Relaxed structures from a DFT study of SiF3 adsorbed on Si-terminated NbSi2(10-12)

They can include metastable forms and reference structures, such as a clean host or a free molecule. Learned potentials proposed many of the starting structures, and made any amorphous part.

A slab (F3Nb27Si61), relaxed in rev-vdW-DF2 with the first 45 atoms held:
91
Lattice="14.3393 0 0 -4.658 10.7008 0 0 0 22.5" pbc="T T F"
Si 10.837 1.617 6
Si 6.56 2.243 6.037
Si -0.275 5.184 6
Si 9.787 5.81 6.037
Si 2.952 8.751 6
Si -1.325 9.377 6.037
Si 13.782 0.504 6.487
Si 2.67 4.071 6.487
Si 5.897 7.638 6.487
Nb 8.364 0.541 6.881
Si 4.105 1.081 6.863
Nb 11.592 4.108 6.881
Si 7.332 4.648 6.863
Nb 0.479 7.674 6.881
Si 10.559 8.215 6.863
Nb 0.284 2.986 7.313
Nb 3.511 6.553 7.313
Nb 6.738 10.12 7.313
Nb 1.702 0.082 7.744
Nb 4.929 3.648 7.744
Nb 8.156 7.215 7.744
Si 9.119 3.031 7.763
Si -1.993 6.598 7.763
Si 1.234 10.165 7.763
Si 12.238 1.901 8.138
Si 1.126 5.468 8.138
Si 4.353 9.035 8.138
Si 6.803 2.023 8.588
Si 2.526 2.649 8.626
Si 10.03 5.59 8.588
Si 5.753 6.216 8.626
Si -1.082 9.157 8.588
Si 8.981 9.783 8.626
Si 9.748 0.911 9.076
Si -1.364 4.478 9.076
Si 1.863 8.045 9.076
Nb 4.331 0.947 9.47
Si 0.071 1.487 9.451
Nb 7.558 4.514 9.47
Si 3.298 5.054 9.451
Nb 10.785 8.081 9.47
Si 6.525 8.621 9.451
Nb 10.589 3.393 9.901
Nb -0.523 6.96 9.901
Nb 2.704 10.526 9.901
Nb 12.004 0.492 10.311
Si 5.088 3.422 10.339
Nb 0.892 4.066 10.305
Si 8.31 6.998 10.321
Nb 4.119 7.63 10.311
Si -2.802 10.558 10.323
Si 11.444 5.877 10.704
Si 0.332 9.44 10.711
Si 8.218 2.293 10.752
Si 2.71 2.426 11.22
Si 12.838 3.067 11.173
Si 5.953 5.985 11.243
Si 1.72 6.637 11.181
Si 4.946 10.205 11.185
Si 9.183 9.565 11.252
Si 5.726 1.32 11.701
Si 8.932 4.909 11.691
Si -2.186 8.464 11.712
Nb 0.308 1.383 12.036
Nb 3.523 4.952 12.029
Nb 6.764 8.517 12.04
Si 10.488 1.872 12.207
Si -0.647 5.462 12.207
Si 2.604 9.011 12.208
Nb 3.357 0.214 12.414
Nb 9.808 7.341 12.413
Nb 6.584 3.768 12.503
Nb 7.96 0.887 12.947
Si 1.153 3.787 12.942
Nb 11.21 4.463 12.854
Nb 0.07 8 12.858
Si 12.29 0.232 12.951
Si 4.412 7.329 12.951
Si 4.184 2.653 13.172
Si 7.404 6.223 13.208
Si -3.696 9.773 13.217
Si 9.016 3.329 13.537
Si 0.998 10.338 13.528
Si 12.832 2.621 13.575
Si 1.681 6.15 13.577
Si -2.198 6.861 13.6
Si 4.964 9.741 13.576
Si 6.56 3.029 15.063
F 7.345 1.547 15.255
F 5.198 2.713 15.886
F 7.356 3.943 16.128

A slab (F3Nb27Si61), relaxed in rev-vdW-DF2 with the first 45 atoms held:
91
Lattice="14.3393 0 0 -4.658 10.7008 0 0 0 22.5" pbc="T T F"
Si 10.837 1.617 6
Si 6.56 2.243 6.037
Si -0.275 5.184 6
Si 9.787 5.81 6.037
Si 2.952 8.751 6
Si -1.325 9.377 6.037
Si 13.782 0.504 6.487
Si 2.67 4.071 6.487
Si 5.897 7.638 6.487
Nb 8.364 0.541 6.881
Si 4.105 1.081 6.863
Nb 11.592 4.108 6.881
Si 7.332 4.648 6.863
Nb 0.479 7.674 6.881
Si 10.559 8.215 6.863
Nb 0.284 2.986 7.313
Nb 3.511 6.553 7.313
Nb 6.738 10.12 7.313
Nb 1.702 0.082 7.744
Nb 4.929 3.648 7.744
Nb 8.156 7.215 7.744
Si 9.119 3.031 7.763
Si -1.993 6.598 7.763
Si 1.234 10.165 7.763
Si 12.238 1.901 8.138
Si 1.126 5.468 8.138
Si 4.353 9.035 8.138
Si 6.803 2.023 8.588
Si 2.526 2.649 8.626
Si 10.03 5.59 8.588
Si 5.753 6.216 8.626
Si -1.082 9.157 8.588
Si 8.981 9.783 8.626
Si 9.748 0.911 9.076
Si -1.364 4.478 9.076
Si 1.863 8.045 9.076
Nb 4.331 0.947 9.47
Si 0.071 1.487 9.451
Nb 7.558 4.514 9.47
Si 3.298 5.054 9.451
Nb 10.785 8.081 9.47
Si 6.525 8.621 9.451
Nb 10.589 3.393 9.901
Nb -0.523 6.96 9.901
Nb 2.704 10.526 9.901
Nb 12.004 0.492 10.309
Si 5.093 3.426 10.322
Nb 0.897 4.061 10.314
Si 8.309 6.99 10.325
Nb 4.123 7.628 10.308
Si -2.803 10.563 10.32
Si 8.22 2.303 10.712
Si 11.444 5.867 10.71
Si 0.336 9.456 10.701
Si 1.736 6.629 11.134
Si 12.833 3.061 11.184
Si 9.182 9.565 11.246
Si 4.95 10.204 11.187
Si 2.723 2.433 11.262
Si 5.957 5.998 11.257
Si 5.712 1.328 11.703
Si 8.935 4.894 11.714
Si -2.175 8.477 11.7
Nb 0.31 1.378 12.036
Nb 3.542 4.944 12.04
Nb 6.764 8.516 12.039
Si 10.461 1.897 12.218
Si -0.643 5.443 12.21
Si 2.584 9.031 12.21
Nb 3.36 0.206 12.399
Nb 6.588 3.77 12.41
Nb 9.814 7.344 12.413
Si 12.274 0.218 12.945
Nb 7.96 0.883 12.869
Nb 11.193 4.439 12.866
Si 4.388 7.368 12.942
Nb 0.093 8.011 12.87
Si 1.145 3.778 12.959
Si 4.212 2.627 13.208
Si 7.428 6.201 13.215
Si -3.707 9.771 13.211
Si 1.731 6.169 13.5
Si -2.203 6.831 13.535
Si 12.805 2.588 13.585
Si 8.917 3.297 13.607
Si 4.927 9.742 13.588
Si 1.04 10.415 13.601
Si -0.171 7.938 15.509
F -1.335 8.879 16.113
F -0.447 6.489 16.174
F 1.156 8.439 16.284

A slab (F3Nb27Si61), relaxed in rev-vdW-DF2 with the first 45 atoms held:
91
Lattice="14.3393 0 0 -4.658 10.7008 0 0 0 22.5" pbc="T T F"
Si 10.837 1.617 6
Si 6.56 2.243 6.037
Si -0.275 5.184 6
Si 9.787 5.81 6.037
Si 2.952 8.751 6
Si -1.325 9.377 6.037
Si 13.782 0.504 6.487
Si 2.67 4.071 6.487
Si 5.897 7.638 6.487
Nb 8.364 0.541 6.881
Si 4.105 1.081 6.863
Nb 11.592 4.108 6.881
Si 7.332 4.648 6.863
Nb 0.479 7.674 6.881
Si 10.559 8.215 6.863
Nb 0.284 2.986 7.313
Nb 3.511 6.553 7.313
Nb 6.738 10.12 7.313
Nb 1.702 0.082 7.744
Nb 4.929 3.648 7.744
Nb 8.156 7.215 7.744
Si 9.119 3.031 7.763
Si -1.993 6.598 7.763
Si 1.234 10.165 7.763
Si 12.238 1.901 8.138
Si 1.126 5.468 8.138
Si 4.353 9.035 8.138
Si 6.803 2.023 8.588
Si 2.526 2.649 8.626
Si 10.03 5.59 8.588
Si 5.753 6.216 8.626
Si -1.082 9.157 8.588
Si 8.981 9.783 8.626
Si 9.748 0.911 9.076
Si -1.364 4.478 9.076
Si 1.863 8.045 9.076
Nb 4.331 0.947 9.47
Si 0.071 1.487 9.451
Nb 7.558 4.514 9.47
Si 3.298 5.054 9.451
Nb 10.785 8.081 9.47
Si 6.525 8.621 9.451
Nb 10.589 3.393 9.901
Nb -0.523 6.96 9.901
Nb 2.704 10.526 9.901
Nb 12.008 0.494 10.308
Si 5.082 3.429 10.32
Nb 0.892 4.059 10.309
Si 8.32 6.993 10.322
Nb 4.124 7.628 10.314
Si -2.804 10.557 10.325
Si 8.221 2.322 10.701
Si 11.447 5.87 10.712
Si 0.332 9.434 10.71
Si 4.964 10.196 11.134
Si 2.727 2.431 11.247
Si 12.835 3.07 11.187
Si 1.721 6.628 11.184
Si 5.949 6 11.262
Si 9.184 9.565 11.258
Si 5.711 1.343 11.699
Si 8.939 4.895 11.703
Si -2.177 8.46 11.713
Nb 0.309 1.382 12.039
Nb 3.537 4.945 12.036
Nb 6.768 8.511 12.04
Si 10.468 1.898 12.21
Si -0.651 5.464 12.218
Si 2.583 9.01 12.209
Nb 3.36 0.21 12.413
Nb 6.587 3.772 12.399
Nb 9.815 7.337 12.41
Si 12.272 0.234 12.942
Nb 7.979 0.877 12.87
Si 1.161 3.784 12.945
Nb 11.188 4.45 12.869
Nb 0.081 8.006 12.865
Si 4.371 7.345 12.959
Si 4.179 2.637 13.211
Si 7.44 6.193 13.208
Si -3.683 9.768 13.214
Si 4.957 9.736 13.499
Si 1.024 10.398 13.535
Si 12.811 2.607 13.588
Si 8.924 3.282 13.602
Si 1.692 6.154 13.584
Si -2.195 6.864 13.608
Si 7.716 0.798 15.509
F 6.549 1.734 16.116
F 2.784 10.047 16.17
F 9.041 1.3 16.285

A slab (F3Nb27Si61), relaxed in rev-vdW-DF2 with the first 45 atoms held:
91
Lattice="14.3393 0 0 -4.658 10.7008 0 0 0 22.5" pbc="T T F"
Si 10.837 1.617 6
Si 6.56 2.243 6.037
Si -0.275 5.184 6
Si 9.787 5.81 6.037
Si 2.952 8.751 6
Si -1.325 9.377 6.037
Si 13.782 0.504 6.487
Si 2.67 4.071 6.487
Si 5.897 7.638 6.487
Nb 8.364 0.541 6.881
Si 4.105 1.081 6.863
Nb 11.592 4.108 6.881
Si 7.332 4.648 6.863
Nb 0.479 7.674 6.881
Si 10.559 8.215 6.863
Nb 0.284 2.986 7.313
Nb 3.511 6.553 7.313
Nb 6.738 10.12 7.313
Nb 1.702 0.082 7.744
Nb 4.929 3.648 7.744
Nb 8.156 7.215 7.744
Si 9.119 3.031 7.763
Si -1.993 6.598 7.763
Si 1.234 10.165 7.763
Si 12.238 1.901 8.138
Si 1.126 5.468 8.138
Si 4.353 9.035 8.138
Si 6.803 2.023 8.588
Si 2.526 2.649 8.626
Si 10.03 5.59 8.588
Si 5.753 6.216 8.626
Si -1.082 9.157 8.588
Si 8.981 9.783 8.626
Si 9.748 0.911 9.076
Si -1.364 4.478 9.076
Si 1.863 8.045 9.076
Nb 4.331 0.947 9.47
Si 0.071 1.487 9.451
Nb 7.558 4.514 9.47
Si 3.298 5.054 9.451
Nb 10.785 8.081 9.47
Si 6.525 8.621 9.451
Nb 10.589 3.393 9.901
Nb -0.523 6.96 9.901
Nb 2.704 10.526 9.901
Nb 12.011 0.491 10.307
Si 5.086 3.427 10.32
Nb 0.893 4.061 10.305
Si 8.312 6.988 10.323
Nb 4.119 7.629 10.309
Si -2.783 10.583 10.313
Si 8.223 2.303 10.709
Si 11.453 5.868 10.709
Si 0.338 9.436 10.71
Si 12.829 3.07 11.173
Si 5.946 5.993 11.24
Si 1.722 6.637 11.178
Si 4.95 10.206 11.184
Si 2.727 2.437 11.253
Si 9.168 9.559 11.296
Si 5.717 1.332 11.707
Si 8.934 4.888 11.707
Si -2.192 8.451 11.751
Nb 0.307 1.409 12.02
Nb 3.537 4.952 12.035
Nb 6.759 8.515 12.037
Si 10.459 1.899 12.213
Si -0.636 5.463 12.202
Si 2.581 9.036 12.214
Nb 3.376 0.208 12.391
Nb 6.584 3.77 12.403
Nb 9.806 7.316 12.398
Si 12.267 0.242 12.938
Nb 7.971 0.889 12.865
Si 1.16 3.8 12.948
Nb 11.194 4.448 12.861
Si 4.377 7.363 12.947
Nb 0.079 8.024 12.867
Si 4.199 2.637 13.204
Si 7.399 6.204 13.193
Si -3.649 9.869 13.201
Si 12.842 2.634 13.574
Si 8.918 3.296 13.603
Si 1.71 6.179 13.575
Si -2.162 6.805 13.595
Si 4.914 9.725 13.583
Si 1.034 10.429 13.592
F 9.3 7.801 15.434
Si 10.049 9.226 15.357
F 9.034 10.267 16.023
F -3.041 9.119 16.343

A slab (F3Nb27Si61), relaxed in rev-vdW-DF2 with the first 45 atoms held:
91
Lattice="14.3393 0 0 -4.658 10.7008 0 0 0 22.5" pbc="T T F"
Si 10.837 1.617 6
Si 6.56 2.243 6.037
Si -0.275 5.184 6
Si 9.787 5.81 6.037
Si 2.952 8.751 6
Si -1.325 9.377 6.037
Si 13.782 0.504 6.487
Si 2.67 4.071 6.487
Si 5.897 7.638 6.487
Nb 8.364 0.541 6.881
Si 4.105 1.081 6.863
Nb 11.592 4.108 6.881
Si 7.332 4.648 6.863
Nb 0.479 7.674 6.881
Si 10.559 8.215 6.863
Nb 0.284 2.986 7.313
Nb 3.511 6.553 7.313
Nb 6.738 10.12 7.313
Nb 1.702 0.082 7.744
Nb 4.929 3.648 7.744
Nb 8.156 7.215 7.744
Si 9.119 3.031 7.763
Si -1.993 6.598 7.763
Si 1.234 10.165 7.763
Si 12.238 1.901 8.138
Si 1.126 5.468 8.138
Si 4.353 9.035 8.138
Si 6.803 2.023 8.588
Si 2.526 2.649 8.626
Si 10.03 5.59 8.588
Si 5.753 6.216 8.626
Si -1.082 9.157 8.588
Si 8.981 9.783 8.626
Si 9.748 0.911 9.076
Si -1.364 4.478 9.076
Si 1.863 8.045 9.076
Nb 4.331 0.947 9.47
Si 0.071 1.487 9.451
Nb 7.558 4.514 9.47
Si 3.298 5.054 9.451
Nb 10.785 8.081 9.47
Si 6.525 8.621 9.451
Nb 10.589 3.393 9.901
Nb -0.523 6.96 9.901
Nb 2.704 10.526 9.901
Nb 12.005 0.501 10.3
Si 5.086 3.428 10.323
Nb 0.894 4.061 10.308
Si 8.302 6.987 10.333
Nb 4.12 7.631 10.31
Si -2.79 10.56 10.324
Si 8.221 2.303 10.709
Si 11.458 5.861 10.708
Si 0.341 9.437 10.713
Si 12.832 3.064 11.17
Si 5.944 5.995 11.245
Si 1.723 6.64 11.184
Si 9.134 9.543 11.239
Si 4.943 10.208 11.181
Si 2.725 2.431 11.256
Si 5.711 1.331 11.707
Si 8.947 4.891 11.698
Si -2.156 8.432 11.71
Nb 0.297 1.39 12.036
Nb 3.535 4.951 12.036
Nb 6.741 8.524 12.035
Si 10.459 1.902 12.215
Si -0.625 5.452 12.204
Si 2.585 9.037 12.221
Nb 3.369 0.204 12.411
Nb 6.593 3.778 12.415
Nb 9.832 7.335 12.445
Si 12.244 0.242 12.933
Nb 7.965 0.896 12.868
Si 1.164 3.803 12.947
Nb 11.193 4.454 12.875
Si 4.377 7.377 12.949
Nb 0.087 8.02 12.875
Si -3.667 9.817 13.101
Si 4.2 2.643 13.21
Si 7.443 6.202 13.191
Si 12.84 2.635 13.576
Si 8.923 3.298 13.608
Si 1.715 6.177 13.587
Si -2.136 6.817 13.599
Si 4.948 9.767 13.583
Si 1.039 10.433 13.6
Si 9.522 7.814 15.072
F 8.288 8.792 15.456
F 9.216 6.475 15.925
F -3.585 8.468 15.901
